Relaxed structures: amorphous B32Ti30Ta23W15

A learned potential made each cell by melting and quenching, and DFT then relaxed it at 0 K.

A cell of the glass, with its volume free (B31Ta23Ti30W15), relaxed in r2SCAN:
99
Lattice="11.0799 0 0 0 11.0799 0 0 0 11.0799" pbc="T T T"
Ta 2.753 3.779 0.038
Ti 7.76 9.389 0.053
B 7.931 3.98 0.152
B 3.793 1.785 0.36
Ti 10.646 8.449 0.431
Ti 1.484 6.451 0.488
Ta 2.326 10.042 0.524
Ti 7.964 1.764 0.737
Ta 5.724 3.874 0.805
B 8.596 7.108 0.756
Ta 10.369 10.9 0.847
B 9.428 3.457 1.003
B 3.494 7.742 1.129
Ta 5.39 0.53 1.516
Ta 1.786 1.389 1.701
Ta 0.688 4.143 1.933
Ta 5.999 7.131 1.945
B 6.379 9.527 1.936
Ti 8.136 5.115 2.075
W 3.469 5.607 2.224
W 10.384 6.717 2.245
W 1.677 8.267 2.489
W 8.438 8.581 2.541
Ti 10.203 1.891 2.639
B 6.333 2.371 2.643
Ta 3.855 2.855 2.645
Ti 4.145 9.297 2.721
W 7.863 0.186 2.899
B 1.326 6.145 2.934
B 10.552 8.771 3.239
B 9.839 10.424 3.227
W 0.88 10.55 3.616
Ta 5.837 4.578 3.708
B 1.831 4.972 4.022
Ti 3.286 0.36 4.13
Ti 8.111 2.738 4.216
Ti 10.432 5.134 4.185
B 9.646 7.431 4.26
Ti 6.352 9.605 4.253
Ta 1.516 2.683 4.379
Ti 4.074 7.087 4.373
B 2.564 9.046 4.538
W 5.772 1.336 4.576
Ta 7.384 6.929 4.638
B 3.907 2.5 4.893
Ti 0.734 7.633 4.88
B 7.808 0.51 5.215
W 10.112 0.794 5.167
W 3.617 4.603 5.271
Ti 9.072 9.37 5.261
B 1.325 0.775 5.489
B 5.7 5.748 5.741
Ti 4.348 9.674 5.889
Ti 10.52 3.377 5.971
W 7.908 4.642 6.18
B 5.457 7.524 6.176
W 1.33 5.49 6.292
B 6.817 8.712 6.336
Ti 1.352 9.915 6.422
Ti 5.588 3.291 6.504
Ta 9.819 6.512 6.572
B 8.61 0.045 6.709
Ta 3.271 1.394 6.75
Ti 8.202 2.188 6.86
Ta 2.987 7.696 6.915
Ti 6.294 0.087 7.021
B 10.185 10.5 7.097
B 10.432 8.741 7.168
W 0.395 1.325 7.533
W 7.165 6.74 7.548
B 0.697 7.729 7.482
Ti 4.655 5.661 7.763
Ti 2.079 3.483 8.042
W 8.371 9.37 8.021
Ta 5.441 8.564 8.354
Ti 10.321 3.918 8.464
B 8.672 5.42 8.527
Ti 3.713 10.468 8.601
Ti 1.597 5.935 8.934
Ti 7.271 3.655 9.045
Ti 0.355 9.85 8.981
Ta 9.216 0.832 9.108
Ta 4.609 2.34 9.246
Ta 9.69 7.426 9.246
B 3.571 4.618 9.277
B 7.37 8.021 9.384
Ti 6.373 0.111 9.667
Ta 2.059 1.093 9.741
B 5.231 4.526 9.718
Ti 2.598 8.207 9.652
B 9.587 9.78 10.021
B 9.004 3.019 10.239
B 0.746 4.47 10.424
Ta 6.956 6.119 10.406
B 4.21 0.315 10.601
W 4.187 6.279 10.678
Ti 9.796 5.254 10.831
Ta 11.011 2.373 10.85
Ta 4.984 9.152 11.071

A cell of the glass, with its volume free (B33Ta23Ti30W15), relaxed in r2SCAN:
101
Lattice="11.0782 0 0 0 11.0782 0 0 0 11.0782" pbc="T T T"
W 9.777 10.821 0.046
W 2.556 6.816 0.118
Ta 5.608 9.354 0.11
W 0.634 8.99 0.603
B 9.464 2.012 0.743
W 10.537 3.953 0.715
Ta 2.741 1.577 0.77
B 7.799 9.754 0.995
Ta 3.921 4.183 1.097
Ti 5.27 6.401 1.148
Ta 7.384 4.085 1.162
B 1.442 5.226 1.206
Ta 5.611 1.872 1.438
B 1.997 10.547 1.458
B 9.07 5.721 1.572
Ti 4.217 10.644 1.912
B 6.453 10.676 2.035
Ti 0.17 1.043 2.055
B 7.368 6.326 2.106
Ta 9.386 8.059 2.083
Ti 3.432 8.394 2.051
B 10.254 10.165 2.145
Ta 8.326 0.695 2.31
W 1.635 3.444 2.561
W 6.745 8.507 2.57
B 3.785 2.474 2.736
Ta 9.401 3.387 2.992
Ta 0.026 5.943 2.983
B 7.21 2.607 3.115
Ti 2.941 5.931 3.072
Ti 0.989 9.201 3.296
Ti 5.528 4.184 3.431
Ta 2.541 0.678 3.678
Ta 5.527 1.149 3.946
B 7.045 10.425 3.903
W 5.532 6.84 4.11
Ti 8.13 5.818 4.177
Ti 9.53 10.311 4.284
Ti 4.711 9.571 4.354
B 0.53 0.224 4.458
B 1.546 4.768 4.585
Ta 0.244 2.551 4.706
B 3.575 7.548 4.683
Ti 3.19 3.072 4.889
Ti 10.157 7.864 5.004
Ti 8.382 1.642 5.096
W 7.579 8.568 5.231
W 1.563 6.961 5.34
B 6.162 5.095 5.521
Ta 10.324 5.05 5.681
B 10.593 0.549 5.789
W 3.937 5.484 5.816
Ti 5.796 2.827 5.924
Ta 1.155 9.734 6.04
W 6.428 10.686 6.1
Ti 3.912 0.541 6.308
B 8.766 6.578 6.316
Ta 1.56 1.391 6.773
Ta 4.15 8.547 6.798
Ti 7.977 4.131 6.889
Ti 6.484 6.803 6.91
Ta 1.471 4.597 7.027
W 9.425 10.193 7.057
B 5.712 4.691 7.172
B 8.802 8.042 7.196
Ti 10.177 2.191 7.432
Ta 0.045 7.338 7.6
Ti 7.364 1.185 7.873
B 5.044 1.815 7.899
B 2.676 10.305 7.873
Ti 3.775 3.639 7.963
B 6.141 3.249 8.123
B 2.04 8.689 8.074
Ti 3.044 6.535 8.352
Ti 7.073 9.065 8.375
B 1.313 2.875 8.464
Ti 8.603 6.186 8.599
Ta 4.961 10.693 8.698
Ti 0.463 10.312 8.889
B 9.414 0.811 9.038
W 10.573 4.451 8.967
W 2.736 1.185 9.232
B 1.089 6.08 9.234
B 8.613 10.43 9.165
Ti 6.278 5.053 9.587
Ti 5.033 7.483 9.556
B 1.242 7.942 9.572
Ti 9.699 8.476 9.567
Ta 8.42 2.972 9.716
Ti 0.102 1.886 10.135
Ti 5.125 2.538 10.052
B 4.065 5.418 10.175
Ta 1.951 4.165 10.259
W 2.879 9.677 10.296
B 7.92 9.473 10.415
Ta 7.143 0.559 10.628
B 8.868 5.13 10.625
B 4.541 0.436 10.799
B 1.136 0.08 11.018
Ti 10.792 6.472 11.022
Ta 7.644 7.203 11.033

A cell of the glass, with its volume free (B31Ta23Ti30W15), relaxed in r2SCAN:
99
Lattice="11.0965 0 0 0 11.0965 0 0 0 11.0965" pbc="T T T"
B 0.7 7.776 0.055
B 4.858 2.714 0.233
Ti 2.934 6.486 0.214
Ta 0.176 5.499 0.275
Ti 5.76 7.427 0.265
Ti 8.812 0.683 0.46
Ta 2.158 9.581 0.654
Ti 9.527 3.315 0.786
B 9.106 9.682 0.994
Ti 5.935 0.873 1.284
Ta 9.597 7.523 1.451
Ta 6.397 4.376 1.647
B 4.021 4.968 1.644
B 7.637 2.285 1.746
B 8.738 5.35 1.75
B 7.485 6.603 1.659
Ta 1.201 1.332 1.779
Ta 4.714 9.606 2.016
B 3.324 0.256 2.08
B 3.385 7.871 2.121
W 1.815 4.43 2.215
Ta 7.36 9.004 2.179
Ta 3.812 2.593 2.274
Ta 1.178 7.385 2.262
Ti 10.642 10.158 2.567
B 3.155 6.217 2.656
Ti 5.461 6.863 2.852
W 8.396 0.664 3.147
Ta 10.521 5.098 3.196
W 8.297 3.652 3.426
B 6.342 10.867 3.383
Ti 2.2 9.916 3.58
W 10.607 2.07 3.765
Ti 6.248 2.355 3.818
B 1.016 0.609 3.986
B 6.443 4.936 4.006
Ta 4.23 4.699 4.104
Ti 8.298 6.309 4.236
Ti 4.307 0.594 4.28
W 10.824 7.778 4.293
W 2.066 2.79 4.44
Ti 3.338 7.675 4.487
Ti 1.594 5.702 4.587
Ti 8.335 8.897 4.728
W 5.421 9.251 4.833
B 9.259 4.449 5.31
Ti 10.366 10.757 5.316
B 10.409 5.751 5.518
W 7.239 11.087 5.506
W 8.694 2.271 5.613
B 3.406 9.857 5.619
Ta 5.773 6.687 5.672
Ti 1.96 0.606 6.02
B 6.227 1.848 5.979
Ti 0.256 3.715 6.062
Ti 6.876 4.252 6.148
B 3.339 6.048 6.106
B 2.604 4.413 6.203
Ti 1.493 8.819 6.322
Ti 4.265 2.798 6.379
B 7.749 6.914 6.745
Ta 9.892 7.798 6.718
B 8.945 9.924 6.904
Ti 4.854 11.083 7.063
Ta 1.071 6.038 7.239
Ta 3.984 8.123 7.302
Ta 6.904 9.031 7.436
Ti 9.038 5.13 7.52
Ti 10.225 1.936 7.66
W 11.036 10.189 7.878
B 1.056 0.947 7.981
Ta 7.169 2.069 7.996
Ta 2.16 2.896 8.149
W 3.604 5.377 8.258
Ti 6.218 6.513 8.502
B 8.319 7.34 8.49
B 9.157 8.946 8.581
W 8.758 0.081 8.816
B 7.071 4.302 8.845
Ti 2.501 10.572 8.763
B 6.388 10.853 8.766
Ti 1.901 7.896 9.188
Ti 4.902 1.698 9.301
W 10.836 3.962 9.253
B 8.645 3.709 9.366
B 1.637 5.3 9.392
Ti 10.381 7.117 9.418
B 4.243 7.103 9.534
Ti 4.746 9.485 9.743
B 9.321 2.192 9.804
Ta 0.326 1.238 10.136
B 6.872 0.489 10.183
Ti 5.166 4.784 10.349
Ta 7.639 9.205 10.351
Ta 8.139 5.666 10.5
W 10.675 9.665 10.554
W 7.102 2.749 10.653
Ta 2.469 3.658 10.841
Ta 3.23 0.929 11.042

A cell of the glass, with its volume free (B33Ta23Ti30W15), relaxed in r2SCAN:
101
Lattice="11.1423 0 0 0 11.1423 0 0 0 11.1423" pbc="T T T"
Ti 0.352 4.423 0.037
B 7.111 5.645 0.141
Ta 1.966 6.717 0.065
W 6.689 9.229 0.347
Ti 3.124 4.129 0.403
Ta 9.751 11.121 0.373
Ti 0.676 9.26 0.543
Ta 2.762 0.054 0.656
Ta 4.844 1.976 0.945
B 0.693 0.621 1.218
Ti 8.611 4.403 1.187
W 3.827 8.802 1.232
B 5.146 10.66 1.255
Ti 10.173 2.118 1.511
B 7.02 2.788 1.502
Ta 10.473 6.658 1.635
W 7.578 7.155 1.674
Ta 7.251 0.464 1.872
Ti 5.867 4.834 2.009
B 1.357 5.574 2.009
B 5.292 7.345 2.122
Ti 9.176 9.183 2.286
Ti 1.936 2.35 2.37
W 3.496 6.026 2.574
B 9.347 0.511 2.83
Ta 1.719 8.018 2.797
B 6.103 2.149 2.868
Ta 10.833 4.091 3.009
Ti 6.17 9.327 3.109
Ta 4.248 0.435 3.176
Ta 0.392 10.72 3.207
B 4.138 8.116 3.423
Ta 8.239 2.706 3.716
B 7.975 8.031 3.842
W 4.559 3.233 3.982
Ti 8.867 5.836 3.985
Ti 5.939 6.699 4.162
W 10.7 1.689 4.494
B 4.179 5.268 4.495
Ti 8.495 10.474 4.526
Ta 0.573 6.183 4.552
W 6.273 0.907 4.828
Ti 2.155 1.284 4.919
Ti 2.815 9.744 4.858
B 1.06 8.495 4.971
Ti 10.005 8.263 5.147
Ta 2.303 4.124 5.355
Ta 3.164 7.026 5.488
B 4.23 0.308 5.581
B 6.298 3.108 5.669
W 5.241 9.422 5.842
Ti 10.474 3.788 5.865
Ti 7.303 7.849 6.042
B 10.037 6.025 6.119
Ti 0.201 10.68 6.145
W 5.411 5.104 6.274
W 8.032 4.661 6.373
B 7.315 10.539 6.386
Ta 8.164 1.859 6.515
Ti 4.131 2.445 6.497
B 10.304 1.585 6.81
B 8.722 9.555 6.752
B 3.439 8.731 7.113
Ta 1.152 8.231 7.28
Ti 5.587 0.556 7.448
Ta 2.918 10.921 7.415
Ta 1.22 1.979 7.459
Ta 0.996 5.301 7.647
B 10.23 9.362 7.567
B 2.633 3.662 7.713
B 9.892 5.138 7.688
B 7.012 6.12 7.717
Ta 9.151 7.319 7.728
Ti 5.002 7.296 7.87
Ti 6.254 3.229 8.117
B 4.702 9.527 8.144
Ti 9.256 0.125 8.364
W 6.974 9.58 8.432
Ti 10.267 3.086 8.694
Ti 3.741 5.046 8.893
B 5.915 5.462 8.889
B 7.041 0.752 9.079
Ti 0.555 10.381 9.102
W 3.678 2.248 9.267
B 1.754 3.607 9.265
Ta 8.266 4.789 9.318
B 2.596 0.261 9.577
Ti 2.937 8.878 9.57
W 10.528 6.334 9.749
W 7.226 7.258 9.706
B 0.756 8.191 9.725
B 5.305 8.609 9.692
B 5.815 1.787 9.766
Ta 4.981 10.888 10.076
B 7.851 10.815 10.196
Ti 9.382 8.843 10.296
Ti 1.049 1.802 10.521
Ti 7.977 2.046 10.58
W 5.896 3.897 10.652
Ta 4.9 6.612 10.977
B 8.789 6.352 11.115

A cell of the glass, with its volume free (B31Ta23Ti30W15), relaxed in r2SCAN:
99
Lattice="11.0951 0 0 0 11.0951 0 0 0 11.0951" pbc="T T T"
Ti 0.454 2.76 0.038
W 0.695 0.312 0.08
Ti 9.051 1.195 0.121
Ti 8.797 9.299 0.197
W 2.793 4.043 0.268
B 0.571 5.111 0.268
Ti 0.763 8.992 0.368
W 4.84 1.826 0.865
W 7.385 3.516 0.89
Ta 5.96 8.341 1.303
B 9.569 3.204 1.441
B 10.068 7.914 1.4
B 5.107 10.544 1.483
Ta 9.545 5.553 1.584
Ta 1.013 6.81 1.85
Ti 7.328 0.029 1.923
Ti 2.253 1.848 1.933
B 5.136 3.888 1.875
Ta 3.909 6.056 1.854
Ta 3.259 8.816 2.12
B 3.717 0.102 2.335
B 8.42 2.104 2.275
Ti 10.632 1.507 2.433
Ti 0.912 4.146 2.545
Ti 6.712 5.49 2.648
B 5.29 0.771 2.674
Ti 10.242 9.797 2.744
Ti 7.877 8.224 2.921
B 10.153 7.44 3.055
Ta 6.331 2.57 3.529
B 8.867 6.317 3.587
Ti 9.011 3.792 3.742
Ti 1.761 10.874 3.668
Ta 5.36 10.002 3.846
Ti 3.998 4.168 4
Ti 5.248 7.089 3.999
W 2.542 6.315 4.159
W 8.346 0.95 4.255
B 3.421 8.588 4.309
B 10.639 0.42 4.37
Ta 3.822 1.396 4.452
Ti 10.879 5.767 4.487
Ta 1.072 8.351 4.469
B 7.801 9.904 4.661
Ta 0.776 2.343 4.778
B 6.316 4.482 4.844
B 9.592 10.326 4.934
W 9.441 8.159 5.097
B 1.65 4.557 5.338
Ti 8.035 5.857 5.487
Ti 3.128 10.158 6.006
W 6.055 0.423 6.112
B 2.225 1.038 6.096
B 3.29 5.149 6.135
Ta 6.3 8.614 6.222
W 9.6 1.489 6.348
Ti 5.076 3.132 6.437
Ti 7.643 3.174 6.406
Ta 3.634 7.608 6.38
Ta 0.335 10.601 6.422
Ta 10.436 4.106 6.712
W 5.802 5.758 6.688
B 9.911 6.413 6.666
B 1.386 8.599 6.699
B 3.839 1.078 6.92
Ti 2.342 3.171 6.997
B 8.432 7.704 6.984
Ta 8.576 10.096 6.971
Ta 1.33 6.267 7.076
Ti 10.406 8.194 7.95
B 6.585 10.284 7.958
W 8.236 5.887 8.231
B 5.073 7.468 8.155
B 10.424 5.866 8.293
Ta 4.483 9.935 8.29
W 7.309 1.215 8.428
Ta 2.021 0.806 8.488
Ta 3.806 5.153 8.497
B 3.329 7.457 8.616
Ti 10.127 2.135 8.752
Ta 1.821 9.125 8.807
Ta 6.593 3.945 8.942
Ti 7.258 8.356 8.889
B 6.017 6.272 9.024
Ti 10.358 10.576 9.139
Ti 4.543 2.017 9.154
W 0.939 4.562 9.162
B 2.435 2.986 9.407
B 8.094 2.649 9.938
W 9.513 4.35 10.082
Ti 4.612 7.835 10.346
W 2.211 6.672 10.41
Ti 10.485 6.933 10.361
Ti 6.227 10.66 10.427
B 6.624 1.868 10.521
B 2.701 1.785 10.698
Ti 7.559 6.457 10.877
Ta 3.36 10.677 10.929
Ta 5.239 5.063 10.991

A cell of the glass, with its volume free (B33Ta23Ti30W15), relaxed in r2SCAN:
101
Lattice="11.1239 0 0 0 11.1239 0 0 0 11.1239" pbc="T T T"
Ti 8.295 9.376 0.157
Ti 2.906 2.71 0.423
B 1.677 10.032 0.453
B 1.569 4.452 0.645
B 9.306 5.135 0.583
Ta 3.41 5.583 0.559
W 10.885 3.362 0.688
W 3.615 11.092 0.776
B 7.548 5.313 0.937
Ti 5.852 7.03 1.016
Ta 2.874 8.27 0.964
B 7.213 2.304 1.074
Ti 0.516 6.359 1.118
Ti 8.914 7.173 1.522
Ti 9.272 1.142 1.63
Ta 6.418 11.1 1.637
B 4.891 9.179 1.663
Ta 10.92 9.83 1.709
B 2.06 10.157 2.153
Ti 5.243 4.095 2.258
B 8.547 9.95 2.317
Ta 8.65 3.924 2.523
Ta 1.483 1.288 2.576
B 10.767 2.82 2.831
W 1.765 4.171 2.784
Ti 4.225 1.634 2.892
B 10.769 4.694 2.947
Ti 3.963 6.859 3.069
W 6.718 8.785 3.052
W 6.832 2.013 3.314
Ti 6.791 5.888 3.493
B 8.295 7.317 3.591
Ti 3.926 10.103 3.574
Ti 9.773 8.752 3.851
B 5.901 11.099 3.914
B 8.931 2.081 4.091
Ta 0.774 6.547 4.149
Ti 1.352 9.414 4.241
Ti 10.647 0.555 4.316
Ti 8.071 10.999 4.295
B 5.398 3.24 4.526
B 2.832 5.526 4.6
B 5.531 7.7 4.681
Ti 9.288 5.874 4.942
Ta 3.249 3.267 4.994
Ta 10.665 3.454 5.042
W 2.106 0.901 5.228
W 4.995 5.421 5.225
Ta 7.452 3.66 5.381
B 1.52 4.714 5.361
Ti 3.245 7.713 5.431
Ti 5.249 1.236 5.707
W 7.879 7.928 5.654
B 10.501 7.664 5.793
Ta 6.029 9.772 5.912
B 7.187 5.808 6.106
B 0.842 10.551 6.201
Ta 9.743 9.926 6.343
B 5.238 3.427 6.357
Ti 8.908 1.616 6.527
B 0.013 0.992 6.621
Ta 3.324 10.077 6.662
Ta 1.505 3.008 6.968
Ti 0.235 5.703 6.993
W 5.518 7.398 6.989
Ta 3.097 5.549 7.193
Ta 1.093 8.493 7.364
B 7.398 0.007 7.458
B 7.577 6.652 7.627
Ti 8.769 4.446 7.743
W 5.917 4.99 7.905
B 3.397 7.975 7.874
W 9.611 7.471 7.952
Ta 6.637 2.418 8.072
Ti 1.546 0.297 8.153
Ta 3.88 2.828 8.368
B 4.82 9.05 8.374
Ti 5.116 0.119 8.546
Ti 7.366 9.03 8.51
Ti 9.824 11.075 8.712
B 8.769 2.168 8.843
W 10.847 2.606 8.774
B 1.937 2.158 9.294
B 3.877 5.023 9.322
Ta 1.598 4.393 9.535
W 2.001 6.952 9.509
Ti 2.912 9.606 9.602
Ti 4.713 7.102 9.652
B 3.138 1.031 9.835
Ti 10.372 5.685 9.843
Ti 7.599 6.405 9.985
Ta 7.6 0.582 10.101
B 9.301 7.772 10.134
Ta 0.09 8.95 10.198
B 9.755 1.611 10.467
W 8.33 3.457 10.635
Ta 5.735 4.424 10.586
W 5.606 9.434 10.624
Ta 0.814 0.829 10.819
Ti 5.309 1.741 10.794
B 9.87 10.956 10.952
